Relaxed structures from a DFT study of Hf on S's site in free-standing monolayer 2H-MoS2

They can include metastable forms and reference structures, such as a clean host or a free molecule. Learned potentials proposed many of the starting structures, and made any amorphous part.

A slab (HfMo36S71, charge -2), relaxed in r2SCAN+rVV10:
108
Lattice="19.0338 0 0 -9.5169 16.4837 0 0 0 19" pbc="T T F"
S -0.006 1.826 7.735
S 3.255 1.782 7.839
S 1.572 4.673 7.843
S -7.854 15.507 7.84
S 7.834 15.52 7.843
S 15.809 1.812 7.889
S -1.603 4.62 7.889
S 6.362 1.829 7.996
S 9.516 1.833 8.035
S 12.675 1.836 8.009
S 4.767 4.572 7.981
S 7.932 4.577 8.032
S 11.095 4.577 8.038
S 14.262 4.578 8.003
S -3.191 7.322 8.01
S 3.178 7.339 7.99
S 6.343 7.324 8.025
S 9.514 7.319 8.041
S 12.679 7.321 8.038
S -0.014 7.372 7.967
S -4.768 10.06 8.036
S -1.6 10.081 8.022
S 1.579 10.081 8.013
S 4.753 10.068 8.022
S 7.924 10.062 8.025
S 11.097 10.06 8.033
S -6.341 12.793 7.997
S -3.172 12.807 8.021
S -0.006 12.815 8.026
S 3.154 12.81 8.013
S 6.329 12.797 7.99
S 9.519 12.803 7.981
S -4.721 15.537 7.972
S 4.704 15.544 7.967
S -1.582 15.561 8.021
S 1.565 15.562 8.021
Mo 1.601 2.743 9.261
Mo 9.521 16.459 9.261
Mo 3.15 0.005 9.444
Mo -1.552 2.718 9.355
Mo 6.335 0.005 9.55
Mo 15.845 0.008 9.453
Mo 4.733 2.719 9.503
Mo 14.304 2.733 9.528
Mo -3.153 5.464 9.528
Mo -0.022 5.492 9.453
Mo 3.144 5.475 9.498
Mo 1.582 8.234 9.543
Mo 4.755 13.731 9.543
Mo -7.926 13.759 9.503
Mo 7.926 13.758 9.498
Mo 12.685 -0.001 9.553
Mo 7.915 2.741 9.579
Mo 11.11 2.744 9.584
Mo 6.325 5.488 9.564
Mo 9.51 5.491 9.593
Mo 12.691 5.485 9.581
Mo -1.594 8.232 9.553
Mo 4.747 8.232 9.568
Mo 7.925 8.237 9.587
Mo 11.095 8.236 9.593
Mo 14.274 8.224 9.584
Mo -3.183 10.986 9.581
Mo -0.005 10.983 9.575
Mo 3.164 10.985 9.571
Mo 6.34 10.991 9.569
Mo 9.505 10.997 9.564
Mo 12.679 10.993 9.58
Mo -4.774 13.728 9.55
Mo -1.59 13.73 9.577
Mo 1.581 13.731 9.575
Mo -0.01 16.482 9.581
S 2.994 1.817 11.024
S 15.994 1.812 11.019
S -1.511 4.46 11.019
S 1.499 4.451 10.97
S -8.014 15.716 11.023
S 7.99 15.695 10.971
S 6.294 1.83 11.102
S 9.512 1.829 11.132
S 12.728 1.826 11.109
S 4.706 4.544 11.066
S 14.312 4.549 11.096
S 7.905 4.574 11.13
S 11.107 4.571 11.14
S -3.155 7.281 11.109
S -0.002 7.28 11.065
S 3.146 7.28 11.089
S 6.323 7.312 11.126
S 9.507 7.323 11.145
S 12.69 7.314 11.14
S -4.766 10.066 11.133
S -1.592 10.056 11.122
S 1.58 10.053 11.117
S 4.753 10.068 11.121
S 7.924 10.086 11.126
S 11.086 10.085 11.13
S -3.194 12.826 11.123
S -0.003 12.814 11.128
S 3.18 12.823 11.117
S -6.377 12.852 11.102
S 6.364 12.854 11.089
S 9.513 12.87 11.067
S -4.809 15.588 11.06
S -1.61 15.571 11.122
S 1.59 15.568 11.122
S 4.79 15.579 11.065
Hf 0.243 1.681 11.265

A slab (HfMo36S71, charge -2, net moment 2 μB), relaxed in r2SCAN+rVV10:
108
Lattice="19.0338 0 0 -9.5169 16.4837 0 0 0 19" pbc="T T F"
S 0.004 1.828 7.731
S 3.253 1.789 7.869
S 15.789 1.79 7.869
S -1.589 4.659 7.869
S 1.595 4.66 7.868
S -7.858 15.518 7.871
S 7.866 15.519 7.871
S 6.366 1.834 8.023
S 12.674 1.834 8.021
S 4.774 4.582 8.008
S 14.267 4.583 8.007
S -3.183 7.335 8.021
S 3.19 7.335 8.021
S 0.003 7.375 7.986
S -1.587 10.083 8.041
S 1.594 10.082 8.04
S -6.338 12.799 8.023
S -3.16 12.807 8.042
S 0.003 12.817 8.05
S 3.167 12.807 8.04
S 6.345 12.799 8.021
S 9.521 12.803 8.009
S -4.71 15.538 7.988
S 4.717 15.538 7.986
S -1.57 15.562 8.042
S 1.576 15.562 8.041
S 9.52 1.833 8.056
S 7.94 4.579 8.058
S 11.101 4.579 8.057
S 6.354 7.325 8.057
S 9.521 7.323 8.069
S 12.687 7.326 8.057
S -4.76 10.068 8.056
S 4.767 10.067 8.055
S 7.935 10.064 8.057
S 11.106 10.064 8.057
Mo 0.004 0.011 9.302
Mo -1.571 2.738 9.297
Mo 1.58 2.738 9.296
Mo 3.17 -0.001 9.461
Mo 15.87 -0.001 9.46
Mo 4.731 2.733 9.53
Mo 14.309 2.733 9.528
Mo -3.144 5.47 9.529
Mo 0.003 5.485 9.459
Mo 3.151 5.469 9.529
Mo -7.933 13.765 9.53
Mo 7.941 13.765 9.529
Mo 6.345 0.001 9.57
Mo 12.697 0 9.568
Mo 7.925 2.744 9.602
Mo 11.116 2.744 9.601
Mo 6.338 5.485 9.595
Mo 9.52 5.491 9.616
Mo 12.703 5.485 9.594
Mo -4.75 8.23 9.601
Mo -1.584 8.233 9.568
Mo 1.591 8.233 9.568
Mo 4.758 8.231 9.601
Mo 7.934 8.239 9.616
Mo 11.107 8.239 9.616
Mo -6.346 10.993 9.602
Mo -3.171 10.984 9.601
Mo 0.004 10.984 9.597
Mo 3.178 10.984 9.6
Mo 6.353 10.994 9.601
Mo 9.52 10.997 9.595
Mo -4.76 13.734 9.57
Mo -1.584 13.734 9.598
Mo 1.591 13.734 9.597
Mo 4.767 13.734 9.568
Mo 0.003 16.482 9.601
S 3.017 1.818 11.01
S 16.023 1.818 11.008
S -1.494 4.442 11.011
S 1.5 4.442 11.01
S -7.998 15.706 11.013
S 8.004 15.707 11.011
S 6.298 1.831 11.119
S 12.743 1.83 11.118
S 4.715 4.549 11.099
S 14.326 4.548 11.098
S -3.146 7.278 11.118
S 0.004 7.271 11.079
S 3.153 7.278 11.118
S -1.581 10.052 11.141
S 1.589 10.052 11.141
S -3.183 12.826 11.142
S 0.004 12.817 11.148
S 3.191 12.826 11.141
S -6.368 12.859 11.12
S 6.375 12.86 11.118
S 9.52 12.871 11.099
S -4.8 15.59 11.081
S -1.598 15.572 11.143
S 1.605 15.572 11.142
S 4.807 15.59 11.08
S 9.521 1.83 11.152
S 7.919 4.571 11.157
S 11.122 4.571 11.156
S 6.336 7.312 11.156
S 9.52 7.323 11.169
S 12.705 7.311 11.156
S -4.756 10.069 11.152
S 4.763 10.069 11.151
S 7.938 10.086 11.156
S 11.103 10.086 11.157
Hf 0.009 1.84 11.269

A slab (HfMo36S71, charge +2), relaxed in HSE06:
108
Lattice="18.902 0 0 -9.451 16.3696 0 0 0 19" pbc="T T F"
S 0.008 1.813 7.67
S 1.588 4.623 7.735
S 7.823 15.412 7.738
S 3.204 1.793 7.781
S 15.743 1.84 7.77
S -1.596 4.542 7.774
S 4.745 4.553 7.85
S -0.008 7.298 7.833
S -7.836 15.431 7.792
S 4.7 15.453 7.828
S 6.305 1.838 7.865
S 9.453 1.828 7.873
S 12.601 1.83 7.854
S 7.886 4.552 7.875
S 11.029 4.551 7.875
S 14.172 4.551 7.857
S -3.16 7.269 7.859
S 3.165 7.285 7.851
S 6.31 7.279 7.871
S 9.457 7.274 7.881
S 12.6 7.273 7.878
S -4.734 9.998 7.88
S -1.589 10.009 7.863
S 1.572 10.01 7.854
S 4.729 10.001 7.866
S 7.88 9.996 7.873
S 11.027 9.995 7.881
S -6.319 12.722 7.874
S -3.164 12.733 7.872
S -0.012 12.736 7.864
S 3.141 12.728 7.852
S 6.3 12.714 7.85
S 9.459 12.715 7.857
S -4.722 15.455 7.855
S -1.583 15.468 7.869
S 1.563 15.466 7.858
Mo 1.566 2.769 9.206
Mo 9.402 16.368 9.218
Mo 15.781 0.004 9.325
Mo -1.514 2.686 9.257
Mo 0.011 5.425 9.329
Mo 3.137 0.009 9.364
Mo 6.285 0.012 9.413
Mo 9.447 0.006 9.416
Mo 12.603 0.007 9.395
Mo 4.713 2.748 9.395
Mo 7.877 2.735 9.424
Mo 11.038 2.731 9.42
Mo 14.205 2.723 9.388
Mo -3.132 5.432 9.391
Mo 3.144 5.442 9.38
Mo 6.303 5.461 9.419
Mo 9.457 5.457 9.429
Mo 12.608 5.452 9.422
Mo -1.58 8.177 9.4
Mo 1.576 8.182 9.392
Mo 4.727 8.182 9.415
Mo 7.879 8.183 9.427
Mo 11.029 8.181 9.432
Mo 14.18 8.173 9.425
Mo -3.158 10.913 9.421
Mo -0.006 10.912 9.408
Mo 3.148 10.913 9.407
Mo 6.303 10.913 9.415
Mo 9.449 10.911 9.424
Mo 12.595 10.911 9.431
Mo -4.745 13.649 9.417
Mo -1.586 13.647 9.416
Mo 1.572 13.645 9.406
Mo 4.726 13.641 9.39
Mo 11.001 13.648 9.405
Mo 7.882 13.654 9.382
S 3.061 1.826 10.95
S 15.865 1.8 10.875
S -1.502 4.448 10.877
S 1.514 4.465 10.893
S 14.202 4.53 10.95
S 4.712 4.557 10.947
S 0.001 7.234 10.914
S 3.137 7.256 10.943
S 3.154 12.739 10.949
S 6.306 12.753 10.943
S -4.756 15.479 10.946
S 4.758 15.479 10.91
S 7.904 15.549 10.893
S 6.282 1.834 10.956
S 9.458 1.821 10.968
S 12.633 1.816 10.95
S 11.037 4.543 10.975
S 7.876 4.55 10.975
S -3.133 7.246 10.955
S 6.298 7.277 10.971
S 9.453 7.273 10.981
S 12.609 7.266 10.978
S -4.724 9.996 10.974
S -1.575 9.994 10.958
S 1.571 9.995 10.951
S 4.721 10.006 10.96
S 7.871 10.005 10.973
S 11.022 10.002 10.98
S -6.324 12.744 10.964
S -3.163 12.738 10.965
S -0.002 12.733 10.956
S 9.432 12.741 10.953
S -1.587 15.469 10.962
S 1.583 15.465 10.953
S -7.935 15.553 10.958
Hf 0.572 1.523 11.33

A slab (HfMo36S71, charge +1, net moment 1 μB), relaxed in HSE06:
108
Lattice="18.902 0 0 -9.451 16.3696 0 0 0 19" pbc="T T F"
S -0.004 1.821 7.703
S 3.216 1.791 7.799
S 15.731 1.826 7.828
S -1.592 4.562 7.827
S 1.572 4.638 7.778
S -7.815 15.415 7.795
S 7.793 15.417 7.777
S 6.305 1.837 7.916
S 9.45 1.829 7.932
S 12.596 1.83 7.913
S 4.739 4.553 7.896
S 7.881 4.552 7.929
S 11.025 4.551 7.933
S 14.169 4.551 7.911
S -3.163 7.274 7.911
S -0.012 7.313 7.879
S 3.158 7.292 7.897
S 6.305 7.279 7.922
S 9.452 7.274 7.934
S 12.597 7.273 7.932
S -4.734 9.999 7.929
S -1.589 10.015 7.915
S 1.569 10.018 7.908
S 4.723 10.005 7.917
S 7.874 9.997 7.922
S 11.025 9.995 7.927
S -6.312 12.718 7.912
S -3.158 12.732 7.92
S -0.012 12.74 7.919
S 3.135 12.731 7.909
S 6.29 12.717 7.898
S 9.451 12.716 7.893
S -4.708 15.451 7.892
S -1.579 15.468 7.921
S 1.558 15.467 7.917
S 4.687 15.453 7.881
Mo 1.58 2.751 9.223
Mo 9.436 16.349 9.218
Mo -1.524 2.701 9.316
Mo 3.135 0.008 9.382
Mo 15.757 0.004 9.378
Mo 4.7 2.74 9.436
Mo 14.2 2.727 9.442
Mo -3.137 5.437 9.441
Mo 3.138 5.448 9.417
Mo 0 5.451 9.377
Mo 1.571 8.188 9.442
Mo 4.721 13.644 9.443
Mo 7.878 13.656 9.417
Mo 11.004 13.655 9.432
Mo 6.287 0.011 9.459
Mo 9.444 0.007 9.474
Mo 12.598 0.006 9.453
Mo 7.87 2.735 9.478
Mo 11.032 2.732 9.478
Mo 6.296 5.459 9.468
Mo 9.451 5.458 9.484
Mo 12.606 5.454 9.477
Mo -1.582 8.185 9.451
Mo 4.721 8.185 9.464
Mo 7.874 8.185 9.477
Mo 11.025 8.184 9.483
Mo 14.176 8.178 9.476
Mo -3.16 10.916 9.472
Mo -0.008 10.917 9.463
Mo 3.145 10.917 9.461
Mo 6.298 10.917 9.464
Mo 9.446 10.915 9.466
Mo 12.593 10.913 9.475
Mo -4.742 13.648 9.457
Mo -1.587 13.648 9.469
Mo 1.568 13.647 9.464
S 15.86 1.802 10.936
S -1.507 4.464 10.935
S 1.509 4.459 10.91
S 7.923 15.564 10.91
S 3.022 1.818 10.968
S 6.266 1.831 11.003
S 9.45 1.823 11.025
S 12.631 1.819 11.006
S 11.033 4.546 11.03
S 14.203 4.532 11.002
S 4.696 4.551 10.988
S 7.866 4.551 11.027
S -3.136 7.25 11.004
S -0.002 7.247 10.966
S 3.131 7.254 10.988
S 6.29 7.277 11.018
S 9.447 7.278 11.031
S 12.606 7.27 11.028
S -4.729 10.002 11.022
S -1.579 9.998 11.01
S 1.569 9.998 11.004
S 4.719 10.007 11.011
S 7.87 10.012 11.018
S 11.018 10.01 11.025
S -3.168 12.742 11.014
S -0.007 12.736 11.013
S 3.153 12.74 11.004
S -6.329 12.754 11
S 6.311 12.759 10.988
S 9.434 12.754 10.986
S -4.767 15.483 10.977
S -1.593 15.47 11.016
S 1.578 15.466 11.012
S 4.75 15.476 10.968
S -7.937 15.564 10.964
Hf 0.441 1.55 11.297

A slab (HfMo36S71, charge +1, net moment 1 μB), relaxed in HSE06:
108
Lattice="18.902 0 0 -9.451 16.3696 0 0 0 19" pbc="T T F"
S 0.002 1.82 7.703
S 3.225 1.788 7.797
S 15.737 1.825 7.828
S -1.585 4.561 7.828
S 1.578 4.638 7.777
S -7.81 15.415 7.797
S 7.801 15.416 7.777
S 6.313 1.835 7.914
S 9.457 1.827 7.93
S 12.603 1.829 7.913
S 11.032 4.55 7.933
S 14.176 4.55 7.911
S 4.746 4.553 7.894
S 7.889 4.551 7.928
S -3.157 7.273 7.913
S -0.006 7.311 7.88
S 3.165 7.29 7.897
S 6.311 7.278 7.922
S 9.46 7.273 7.934
S 12.604 7.272 7.933
S -4.728 9.998 7.93
S -1.583 10.013 7.917
S 1.575 10.016 7.908
S 4.73 10.004 7.917
S 7.881 9.997 7.922
S 11.031 9.995 7.928
S -6.307 12.717 7.914
S -3.152 12.73 7.921
S -0.006 12.738 7.919
S 3.141 12.73 7.908
S 6.297 12.716 7.897
S 9.459 12.715 7.894
S -4.702 15.449 7.892
S -1.572 15.467 7.921
S 1.565 15.466 7.916
S 4.693 15.451 7.88
Mo 1.589 2.75 9.221
Mo 9.44 16.351 9.22
Mo -1.519 2.697 9.317
Mo 3.142 0.008 9.382
Mo 15.763 0.002 9.377
Mo 4.708 2.74 9.433
Mo 14.207 2.725 9.442
Mo -3.131 5.436 9.442
Mo 0.006 5.449 9.378
Mo 3.145 5.446 9.417
Mo 1.577 8.186 9.442
Mo 4.727 13.643 9.442
Mo 7.884 13.655 9.417
Mo 11.01 13.655 9.433
Mo 6.293 0.01 9.458
Mo 9.45 0.006 9.473
Mo 12.604 0.005 9.452
Mo 7.877 2.734 9.477
Mo 11.038 2.731 9.477
Mo 6.303 5.458 9.467
Mo 9.458 5.457 9.483
Mo 12.613 5.452 9.477
Mo -4.719 8.177 9.477
Mo -1.576 8.183 9.452
Mo 4.728 8.184 9.463
Mo 7.881 8.184 9.476
Mo 11.031 8.183 9.483
Mo -3.154 10.915 9.473
Mo -0.002 10.915 9.463
Mo 3.151 10.915 9.461
Mo 6.305 10.915 9.463
Mo 9.453 10.914 9.467
Mo 12.599 10.913 9.477
Mo -4.736 13.646 9.458
Mo -1.581 13.647 9.469
Mo 1.574 13.645 9.463
S 15.866 1.8 10.936
S -1.5 4.461 10.936
S 1.516 4.455 10.91
S 7.927 15.561 10.91
S 3.033 1.818 10.966
S 6.273 1.831 11.001
S 9.457 1.822 11.024
S 12.638 1.818 11.006
S 4.704 4.55 10.987
S 7.873 4.55 11.026
S 11.039 4.544 11.029
S 14.209 4.531 11.003
S -3.129 7.248 11.006
S 0.005 7.245 10.967
S 3.138 7.252 10.988
S 6.297 7.275 11.018
S 9.454 7.276 11.031
S 12.612 7.269 11.029
S -4.723 10.001 11.024
S -1.573 9.997 11.011
S 1.576 9.996 11.004
S 4.725 10.006 11.01
S 7.876 10.011 11.018
S 11.024 10.009 11.026
S -3.161 12.741 11.015
S -0.001 12.735 11.013
S 3.159 12.739 11.004
S -6.322 12.753 11.001
S 6.317 12.758 10.988
S 9.44 12.754 10.986
S -4.76 15.482 10.977
S -1.586 15.469 11.015
S 1.584 15.465 11.011
S 4.756 15.475 10.967
S -7.932 15.567 10.966
Hf 0.454 1.56 11.297

A slab (HfMo36S71), relaxed in HSE06:
108
Lattice="18.902 0 0 -9.451 16.3696 0 0 0 19" pbc="T T F"
S 0.005 1.816 7.73
S 3.23 1.779 7.852
S 15.683 1.779 7.853
S -1.575 4.626 7.853
S 1.585 4.627 7.852
S -7.801 15.411 7.852
S 7.811 15.412 7.852
S 6.321 1.822 7.984
S 9.456 1.82 8.01
S 12.591 1.822 7.985
S 7.885 4.547 8.011
S 11.027 4.547 8.011
S 4.742 4.551 7.973
S 14.17 4.551 7.973
S -3.158 7.283 7.985
S 0.005 7.321 7.953
S 3.168 7.283 7.984
S 6.31 7.275 8.011
S 9.456 7.272 8.02
S 12.602 7.275 8.011
S -4.724 9.999 8.01
S -1.574 10.013 7.997
S 1.584 10.013 7.997
S 4.734 9.999 8.009
S 7.881 9.996 8.011
S 11.031 9.996 8.011
S -6.293 12.713 7.984
S -3.137 12.72 7.997
S 0.005 12.729 8.003
S 3.147 12.72 7.997
S 6.303 12.713 7.984
S 9.456 12.716 7.973
S -4.679 15.433 7.953
S 4.689 15.433 7.953
S -1.558 15.455 7.997
S 1.568 15.455 7.997
Mo 0.005 0.003 9.285
Mo -1.564 2.722 9.287
Mo 1.575 2.722 9.285
Mo 0.005 5.454 9.433
Mo -6.295 16.366 9.433
Mo 6.305 16.367 9.434
Mo 4.707 2.721 9.496
Mo 14.205 2.721 9.497
Mo -3.13 5.436 9.497
Mo 3.14 5.436 9.496
Mo 6.299 5.45 9.549
Mo 12.613 5.45 9.549
Mo -1.571 8.182 9.527
Mo 1.581 8.181 9.527
Mo 0.005 10.91 9.549
Mo 9.456 10.918 9.549
Mo -4.721 13.638 9.527
Mo -1.571 13.639 9.549
Mo 1.581 13.639 9.549
Mo 4.731 13.638 9.527
Mo -7.879 13.661 9.496
Mo 7.889 13.661 9.496
Mo -3.145 16.368 9.527
Mo 3.155 16.368 9.527
Mo 7.875 2.726 9.554
Mo 11.036 2.726 9.554
Mo 9.456 5.453 9.565
Mo -4.718 8.177 9.554
Mo 4.728 8.177 9.553
Mo 7.88 8.182 9.565
Mo 11.032 8.182 9.565
Mo -6.299 10.915 9.554
Mo -3.146 10.91 9.552
Mo 3.156 10.91 9.552
Mo 6.309 10.915 9.554
Mo 0.005 16.367 9.552
S 3.015 1.805 10.98
S 15.897 1.805 10.98
S -1.491 4.429 10.98
S 1.501 4.428 10.979
S 0.005 7.232 11.039
S -4.756 15.478 11.039
S 4.765 15.477 11.04
S -7.932 15.584 10.98
S 7.942 15.584 10.979
S 6.265 1.817 11.073
S 9.456 1.816 11.101
S 12.646 1.817 11.073
S 4.695 4.524 11.06
S 7.869 4.54 11.105
S 11.042 4.54 11.105
S 14.217 4.524 11.061
S -3.126 7.237 11.073
S 3.136 7.237 11.073
S 6.296 7.265 11.105
S 9.456 7.273 11.114
S 12.615 7.265 11.105
S -4.721 10.001 11.101
S -1.569 9.989 11.092
S 1.579 9.989 11.092
S 4.73 10.001 11.101
S 7.883 10.013 11.105
S 11.029 10.013 11.105
S -3.155 12.736 11.092
S 0.005 12.729 11.097
S 3.165 12.736 11.092
S -6.317 12.763 11.073
S 6.327 12.763 11.073
S 9.456 12.77 11.06
S -1.581 15.462 11.092
S 1.591 15.462 11.092
Hf 0.009 1.813 11.27

A slab (HfMo36S71), relaxed in HSE06:
108
Lattice="18.902 0 0 -9.451 16.3696 0 0 0 19" pbc="T T F"
S -0.002 1.818 7.73
S 3.219 1.783 7.856
S 15.673 1.779 7.85
S -1.582 4.63 7.851
S 1.578 4.624 7.856
S -7.807 15.413 7.85
S 7.802 15.411 7.85
S 6.313 1.823 7.986
S 9.448 1.821 8.01
S 12.583 1.823 7.985
S 7.877 4.548 8.012
S 11.019 4.548 8.011
S 4.734 4.552 7.974
S 14.162 4.552 7.972
S -3.165 7.285 7.983
S -0.002 7.322 7.953
S 3.16 7.283 7.986
S 6.302 7.276 8.012
S 9.448 7.274 8.02
S 12.594 7.276 8.01
S -4.731 10 8.009
S -1.581 10.014 7.996
S 1.577 10.014 7.997
S 4.726 10 8.011
S 7.873 9.997 8.011
S 11.023 9.997 8.01
S -6.3 12.714 7.983
S -3.144 12.722 7.996
S -0.002 12.731 8.004
S 3.14 12.721 7.998
S 6.296 12.714 7.985
S 9.448 12.717 7.972
S -4.686 15.435 7.953
S 4.681 15.434 7.953
S -1.565 15.456 7.997
S 1.561 15.456 7.997
Mo 18.898 0.002 9.281
Mo 1.563 2.721 9.293
Mo 17.327 2.723 9.282
Mo 3.149 -0.001 9.434
Mo -0.001 5.456 9.434
Mo 6.298 16.368 9.433
Mo 6.298 -0.001 9.527
Mo 12.599 0 9.527
Mo 4.699 2.722 9.498
Mo 14.197 2.722 9.496
Mo -3.138 5.437 9.495
Mo 3.132 5.437 9.498
Mo 12.605 5.451 9.548
Mo -1.578 8.183 9.526
Mo 1.573 8.183 9.528
Mo -0.002 10.911 9.549
Mo 9.448 10.919 9.548
Mo -4.729 13.639 9.526
Mo -1.578 13.64 9.549
Mo 1.573 13.64 9.55
Mo 4.724 13.639 9.527
Mo -7.886 13.662 9.495
Mo 7.881 13.662 9.496
Mo 9.449 -0.001 9.553
Mo 7.868 2.727 9.554
Mo 11.029 2.727 9.554
Mo 6.291 5.451 9.55
Mo 9.448 5.454 9.565
Mo 4.72 8.178 9.555
Mo 7.873 8.183 9.565
Mo 11.024 8.183 9.564
Mo 14.176 8.179 9.553
Mo -3.153 10.911 9.552
Mo 3.148 10.911 9.553
Mo 6.301 10.916 9.554
Mo 12.596 10.916 9.553
S 3.009 1.806 10.982
S 15.891 1.806 10.98
S -1.499 4.429 10.977
S 1.493 4.431 10.982
S -0.003 7.234 11.04
S -4.763 15.478 11.04
S 4.759 15.479 11.04
S -7.94 15.585 10.977
S 7.935 15.587 10.98
S 6.258 1.818 11.074
S 9.448 1.817 11.102
S 12.639 1.819 11.073
S 4.688 4.525 11.062
S 7.862 4.541 11.106
S 11.035 4.542 11.105
S 14.209 4.526 11.059
S -3.134 7.238 11.072
S 3.128 7.239 11.074
S 6.289 7.266 11.106
S 9.449 7.274 11.114
S 12.608 7.266 11.104
S -4.728 10.002 11.1
S -1.577 9.99 11.092
S 1.571 9.99 11.093
S 4.723 10.002 11.102
S 7.876 10.014 11.105
S 11.022 10.014 11.104
S -3.163 12.737 11.092
S -0.003 12.73 11.097
S 3.158 12.737 11.093
S -6.324 12.765 11.072
S 6.32 12.765 11.073
S 9.449 12.771 11.059
S -1.589 15.463 11.093
S 1.584 15.464 11.093
Hf -0.028 1.803 11.27

A slab (HfMo36S71, charge -1, net moment 1 μB), relaxed in HSE06:
108
Lattice="18.902 0 0 -9.451 16.3696 0 0 0 19" pbc="T T F"
S -0.011 1.82 7.726
S 3.184 1.807 7.849
S 15.675 1.779 7.818
S -1.564 4.629 7.804
S -7.782 15.414 7.781
S 7.78 15.404 7.793
S 6.3 1.824 7.941
S 9.433 1.815 7.949
S 12.548 1.798 7.895
S 4.728 4.546 7.936
S 11.014 4.546 7.938
S 1.582 4.583 7.85
S 14.165 4.569 7.879
S -3.153 7.295 7.912
S 0.01 7.322 7.9
S 3.158 7.276 7.94
S 12.598 7.284 7.93
S -4.721 10.006 7.936
S -1.57 10.022 7.936
S 1.584 10.02 7.948
S 7.869 9.993 7.947
S 11.028 9.996 7.935
S -6.286 12.714 7.911
S -3.135 12.729 7.935
S 6.289 12.712 7.93
S 9.451 12.713 7.899
S -4.683 15.446 7.9
S 4.701 15.45 7.928
S -1.565 15.458 7.945
S 1.564 15.452 7.95
S 7.869 4.544 7.955
S 6.297 7.27 7.958
S 9.445 7.271 7.951
S 4.723 9.998 7.958
S 0.005 12.736 7.953
S 3.149 12.733 7.955
Mo 9.439 16.32 9.206
Mo 1.535 2.7 9.325
Mo 17.306 2.734 9.257
Mo 3.159 0.004 9.393
Mo 15.779 0.011 9.418
Mo 14.15 2.723 9.367
Mo -3.13 5.454 9.428
Mo 0.01 5.467 9.396
Mo 7.887 13.645 9.432
Mo -7.875 13.652 9.42
Mo 9.448 -0.001 9.5
Mo 12.596 0 9.48
Mo 4.698 2.721 9.466
Mo 7.864 2.725 9.501
Mo 11.019 2.723 9.48
Mo 3.134 5.437 9.463
Mo 6.292 5.449 9.5
Mo 9.449 5.454 9.496
Mo 12.609 5.459 9.462
Mo -4.722 8.184 9.477
Mo -1.574 8.193 9.464
Mo 1.577 8.19 9.478
Mo 4.721 8.178 9.503
Mo 7.875 8.182 9.501
Mo 11.028 8.183 9.489
Mo -6.299 10.915 9.478
Mo -3.148 10.916 9.486
Mo 0.002 10.917 9.496
Mo 3.153 10.917 9.504
Mo 6.303 10.912 9.496
Mo 9.454 10.914 9.475
Mo -4.723 13.64 9.463
Mo -1.574 13.642 9.495
Mo 1.575 13.643 9.504
Mo 4.735 13.645 9.487
Mo -3.15 16.368 9.479
S -1.514 4.467 10.911
S 7.951 15.54 10.948
S -7.934 15.564 10.903
S 3.027 1.798 10.963
S 6.264 1.814 11.03
S 9.452 1.821 11.044
S 12.643 1.833 11.003
S 1.502 4.454 10.954
S 4.693 4.528 11.024
S 7.871 4.543 11.048
S 11.045 4.544 11.024
S 14.213 4.511 10.968
S -3.136 7.248 11.004
S 3.129 7.246 11.029
S -0.004 7.251 10.99
S 6.296 7.268 11.05
S 9.457 7.273 11.043
S 12.614 7.264 11.026
S -4.726 10.002 11.028
S -1.578 9.995 11.032
S 1.574 9.998 11.042
S 4.728 10.002 11.049
S 7.886 10.011 11.039
S 11.029 10.01 11.028
S -3.162 12.736 11.031
S -0.003 12.732 11.048
S 3.164 12.743 11.047
S -6.32 12.758 11.001
S 6.331 12.755 11.02
S 9.465 12.758 10.988
S -4.756 15.471 10.99
S -1.585 15.463 11.042
S 1.583 15.468 11.045
S 4.762 15.494 10.999
S 16.088 1.774 11.107
Hf -0.259 1.565 11.274
